Relaxed crystal structures

BaAu2As4 (I4/mmm), no spin, relaxed in r2SCAN:
{"group": "I4/mmm", "cell": {"a": 6.789, "c": 7.852}, "sites": [["Ba", "2a", 0, 0, 0], ["Au", "4d", 0, 0.5, 0.25], ["As", "8j", 0.2385, 0.5, 0]]}

BaCu2As4 (I4/mmm), no spin, relaxed in r2SCAN:
{"group": "I4/mmm", "cell": {"a": 7.114, "c": 6.254}, "sites": [["Ba", "2a", 0, 0, 0], ["Cu", "4d", 0, 0.5, 0.25], ["As", "8j", 0.2526, 0.5, 0]]}

BaHg2As2 (I4/mmm), relaxed in r2SCAN:
{"group": "I4/mmm", "cell": {"a": 4.548, "c": 12.753}, "sites": [["Ba", "2a", 0, 0, 0], ["Hg", "4d", 0, 0.5, 0.25], ["As", "4e", 0, 0, 0.3884]]}

BaZn4As3 (P4/mmm), no spin, relaxed in r2SCAN:
{"group": "P4/mmm", "cell": {"a": 4.33, "c": 9.264}, "sites": [["Ba", "1a", 0, 0, 0], ["Zn", "4i", 0, 0.5, 0.3489], ["As", "2h", 0.5, 0.5, 0.2015], ["As", "1b", 0, 0, 0.5]]}

BaAg4As2 (Cmmm), no spin, relaxed in r2SCAN:
{"group": "Cmmm", "cell": {"a": 4.414, "b": 15.488, "c": 4.453}, "sites": [["Ba", "2a", 0, 0, 0], ["Ag", "4j", 0, 0.1902, 0.5], ["Ag", "4i", 0, 0.3107, 0], ["As", "4j", 0, 0.4106, 0.5]]}

BaZn4As2 (Cmmm), no spin, relaxed in r2SCAN:
{"group": "Cmmm", "cell": {"a": 4.033, "b": 17.805, "c": 3.975}, "sites": [["Ba", "2a", 0, 0, 0], ["Zn", "4j", 0, 0.1911, 0.5], ["Zn", "4i", 0, 0.2972, 0], ["As", "4j", 0, 0.394, 0.5]]}
